Relaxed structures: P-3m1 SrZn2As2(10-11) on P-62m SrP(10-10)

3 cells of SrZn2As2(10-11) on 2 of SrP(10-10), with [1-10-1] along [1-213]; the film is strained by −0.7% and −4.4% in the plane and +1.3% along its normal. The learned potential PET-MAD placed the film on the substrate, for up to three pairs of terminations. DFT then relaxed up to 6 Å on each side of the interface, with the rest of the substrate held and the rest of the film rigid, and the same atoms of each slab alone.

The interface (42 As, 48 P, 69 Sr and 42 Zn atoms), relaxed in r2SCAN+rVV10:
201
Lattice="6.0269 8.0547 0 -6.0269 8.0547 0 0 0 64" pbc="T T F"
Sr -3.013 5.834 7.543
Sr 3.014 5.834 7.543
P -4.91 8.027 7.735
P -1.118 8.034 7.734
P 1.116 8.027 7.735
P 4.909 8.034 7.734
Sr 0.001 2.644 7.831
Sr 0.001 10.699 7.831
P -1.88 4.023 9.858
P 1.879 4.026 9.859
Sr -3.014 9.171 9.936
Sr 3.013 9.171 9.936
P -1.88 12.077 9.858
P 1.879 12.08 9.859
Sr -0.002 6.464 10.014
Sr -0.002 14.519 10.014
Sr 0 2.801 12.078
Sr 0 10.855 12.078
P -4.873 8.055 12.278
P -1.154 8.055 12.278
P 1.154 8.055 12.278
P 4.873 8.055 12.278
Sr -3.013 5.479 12.468
Sr 3.013 5.479 12.468
Sr -3.013 9.507 14.413
Sr 3.013 9.507 14.413
P -1.154 4.027 14.603
P 1.154 4.027 14.603
P -1.154 12.082 14.603
P 1.154 12.082 14.603
Sr 0 6.828 14.804
Sr 0 14.883 14.804
Sr 0 2.453 16.928
Sr -3.013 5.151 16.928
Sr 3.013 5.151 16.928
P -4.135 8.055 16.928
P -1.892 8.055 16.928
P 1.892 8.055 16.928
P 4.135 8.055 16.928
Sr 0 10.508 16.928
Sr 0 6.828 19.053
Sr 0 14.883 19.053
P -1.154 4.027 19.254
P 1.154 4.027 19.254
P -1.154 12.082 19.254
P 1.154 12.082 19.254
Sr -3.013 9.507 19.443
Sr 3.013 9.507 19.443
Sr -3.013 5.479 21.389
Sr 3.013 5.479 21.389
P -4.873 8.055 21.579
P -1.154 8.055 21.579
P 1.154 8.055 21.579
P 4.873 8.055 21.579
Sr 0 2.801 21.779
Sr 0 10.855 21.779
P -1.892 4.027 23.904
P 1.892 4.027 23.904
Sr 0 6.481 23.904
Sr -3.013 9.178 23.904
Sr 3.013 9.178 23.904
P -1.892 12.082 23.904
P 1.892 12.082 23.904
Sr 0 14.535 23.904
Sr 0 2.801 26.029
Sr 0 10.855 26.029
P -4.873 8.055 26.229
P -1.154 8.055 26.229
P 1.154 8.055 26.229
P 4.873 8.055 26.229
Sr -3.013 5.479 26.419
Sr 3.013 5.479 26.419
Sr -3.013 9.507 28.365
Sr 3.013 9.507 28.365
P -1.154 4.027 28.554
P 1.154 4.027 28.554
P -1.154 12.082 28.554
P 1.154 12.082 28.554
Sr -0.007 6.822 28.775
Sr 0.007 14.877 28.774
Sr 0.045 2.429 30.826
Sr -0.047 10.483 30.827
Sr -3.014 5.145 30.94
Sr 3.013 5.163 30.857
P 1.89 8.082 30.928
P 4.136 8.082 30.927
P -4.136 8.041 30.963
P -1.893 8.041 30.964
Sr 0.053 6.731 32.984
Sr -0.056 14.787 32.985
P -1.042 3.982 33.091
P 1.224 4.016 33.076
P 1.041 12.039 33.087
P -1.225 12.072 33.081
Sr 3.013 9.81 33.301
Sr -3.016 9.591 33.493
Sr 2.999 4.555 35.597
As -3.034 6.721 35.736
Sr -0.977 4.426 36.019
Zn -4.997 8.015 36.015
Zn -1.066 8.008 36.015
Sr 0.935 12.476 36.011
As 0.968 6.785 36.066
As 5.024 6.79 36.062
Zn 2.994 7.973 36.113
As 1.058 2.257 36.49
As -1.095 10.305 36.49
As 2.994 10.299 36.526
Zn 0.938 9.214 37.442
Zn 5.052 9.216 37.442
Zn -3.033 9.209 37.496
Zn -3.034 6.424 38.426
Zn 0.984 6.39 38.592
Zn -1.023 14.447 38.589
As -1.047 5.202 39.262
As 2.995 5.198 39.29
As 1.007 13.257 39.261
Sr 0.993 2.945 39.569
Sr -1.032 10.999 39.568
Sr 2.993 10.977 39.583
As -3.034 8.627 39.849
As 0.976 8.663 39.845
As 5.01 8.663 39.845
Zn -5.044 7.416 40.575
Zn -1.026 7.416 40.575
Zn 2.992 7.416 40.575
Zn -1.022 4.797 41.828
Zn 2.996 4.797 41.828
Zn 0.987 12.852 41.828
As 0.988 3.564 42.608
As -1.021 11.619 42.608
As 2.997 11.619 42.608
Sr -3.032 9.325 42.847
Sr 0.986 9.325 42.847
Sr 5.004 9.325 42.847
As -5.042 7.027 43.091
As -1.024 7.027 43.091
As 2.993 7.027 43.091
Zn -3.035 5.794 43.869
Zn 0.983 5.794 43.869
Zn -1.026 13.849 43.869
Zn 0.987 3.175 45.122
Zn -1.022 11.229 45.122
Zn 2.996 11.229 45.122
As -1.021 1.942 45.902
As -3.03 9.997 45.902
As 0.988 9.997 45.902
Sr -5.041 7.703 46.141
Sr -1.023 7.703 46.141
Sr 2.995 7.703 46.141
As -3.033 5.404 46.385
As 0.985 5.404 46.385
As -1.024 13.459 46.385
Zn -1.026 4.172 47.163
Zn 2.992 4.172 47.163
Zn 0.983 12.226 47.163
Zn -1.022 1.552 48.417
Zn -3.03 9.607 48.417
Zn 0.987 9.607 48.417
As -5.039 8.375 49.196
As -1.021 8.375 49.196
As 2.997 8.375 49.196
Sr -3.032 6.08 49.435
Sr 0.986 6.08 49.435
Sr -1.023 14.135 49.435
As -1.024 3.782 49.679
As -3.033 11.837 49.679
As 0.985 11.837 49.679
Zn 0.983 2.55 50.457
Zn -1.026 10.604 50.457
Zn 2.992 10.604 50.457
Zn -5.039 7.985 51.711
Zn -1.021 7.985 51.711
Zn 2.996 7.985 51.711
As -3.031 6.744 52.441
As 0.986 6.744 52.441
As 5.004 6.744 52.441
Sr -1.026 4.44 52.707
Sr 2.991 4.44 52.707
Sr 0.983 12.495 52.707
As 0.985 2.15 52.986
As -1.024 10.205 52.986
As 2.994 10.205 52.986
Zn -3.032 8.962 53.755
Zn 0.986 8.962 53.755
Zn 5.004 8.962 53.755
Zn -3.033 6.198 54.875
Zn 0.985 6.198 54.875
Zn -1.024 14.253 54.875
As -1.025 5.041 55.811
As 2.993 5.041 55.811
As 0.984 13.096 55.811
Sr 0.982 2.793 56.055
Sr -1.027 10.848 56.055
Sr 2.991 10.848 56.055
As -3.033 8.591 56.295
As 0.985 8.591 56.295
As 5.003 8.591 56.295
Zn -5.042 7.325 56.465
Zn -1.024 7.325 56.465
Zn 2.994 7.325 56.465

The strained slab of P-3m1 SrZn2As2(10-11) alone (42 As, 21 Sr and 42 Zn atoms), relaxed in r2SCAN+rVV10:
105
Lattice="6.0269 8.0547 0 -6.0269 8.0547 0 0 0 34.56" pbc="T T F"
Zn -5.043 8.056 6.989
Zn -1.025 8.056 6.989
Zn 2.992 8.056 6.989
As -3.034 6.793 7.117
As 0.984 6.793 7.117
As 5.001 6.793 7.117
Sr -1.025 4.56 7.388
Sr 2.993 4.56 7.388
Sr 0.984 12.614 7.388
As 0.984 2.3 7.606
As -1.025 10.354 7.606
As 2.992 10.354 7.606
Zn -3.034 9.226 8.535
Zn 0.983 9.226 8.535
Zn 5.001 9.226 8.535
Zn -3.034 6.421 9.644
Zn 0.984 6.421 9.644
Zn -1.025 14.476 9.644
As -1.025 5.198 10.445
As 2.993 5.198 10.445
As 0.984 13.253 10.445
Sr 0.984 2.91 10.716
Sr -1.025 10.965 10.716
Sr 2.993 10.965 10.716
As -3.035 8.647 10.959
As 0.983 8.647 10.959
As 5.001 8.647 10.959
Zn -5.044 7.419 11.712
Zn -1.026 7.419 11.712
Zn 2.992 7.419 11.712
Zn -1.022 4.8 12.966
Zn 2.996 4.8 12.966
Zn 0.987 12.854 12.966
As 0.988 3.567 13.745
As -1.021 11.622 13.745
As 2.997 11.622 13.745
Sr -3.032 9.328 13.984
Sr 0.986 9.328 13.984
Sr 5.004 9.328 13.984
As -5.043 7.03 14.228
As -1.025 7.03 14.228
As 2.993 7.03 14.228
Zn -3.035 5.797 15.007
Zn 0.983 5.797 15.007
Zn -1.026 13.852 15.007
Zn 0.987 3.178 16.26
Zn -1.022 11.232 16.26
Zn 2.996 11.232 16.26
As -1.021 1.945 17.04
As -3.03 10 17.04
As 0.988 10 17.04
Sr -5.041 7.705 17.279
Sr -1.023 7.705 17.279
Sr 2.995 7.705 17.279
As -3.034 5.407 17.522
As 0.984 5.407 17.522
As -1.025 13.462 17.522
Zn -1.026 4.175 18.301
Zn 2.992 4.175 18.301
Zn 0.983 12.229 18.301
Zn -1.022 1.555 19.554
Zn -3.031 9.61 19.554
Zn 0.987 9.61 19.554
As -5.039 8.377 20.334
As -1.021 8.377 20.334
As 2.997 8.377 20.334
Sr -3.032 6.083 20.573
Sr 0.986 6.083 20.573
Sr -1.023 14.138 20.573
As -1.025 3.785 20.816
As -3.034 11.84 20.816
As 0.984 11.84 20.816
Zn 0.983 2.553 21.595
Zn -1.026 10.607 21.595
Zn 2.992 10.607 21.595
Zn -5.04 7.988 22.848
Zn -1.022 7.988 22.848
Zn 2.996 7.988 22.848
As -3.032 6.746 23.579
As 0.986 6.746 23.579
As 5.004 6.746 23.579
Sr -1.027 4.443 23.844
Sr 2.991 4.443 23.844
Sr 0.982 12.497 23.844
As 0.984 2.153 24.124
As -1.025 10.208 24.124
As 2.993 10.208 24.124
Zn -3.033 8.965 24.893
Zn 0.985 8.965 24.893
Zn 5.003 8.965 24.893
Zn -3.033 6.201 26.013
Zn 0.985 6.201 26.013
Zn -1.024 14.256 26.013
As -1.026 5.044 26.948
As 2.992 5.044 26.948
As 0.983 13.098 26.948
Sr 0.981 2.796 27.192
Sr -1.028 10.851 27.192
Sr 2.99 10.851 27.192
As -3.034 8.594 27.433
As 0.984 8.594 27.433
As 5.002 8.594 27.433
Zn -5.042 7.328 27.603
Zn -1.024 7.328 27.603
Zn 2.994 7.328 27.603
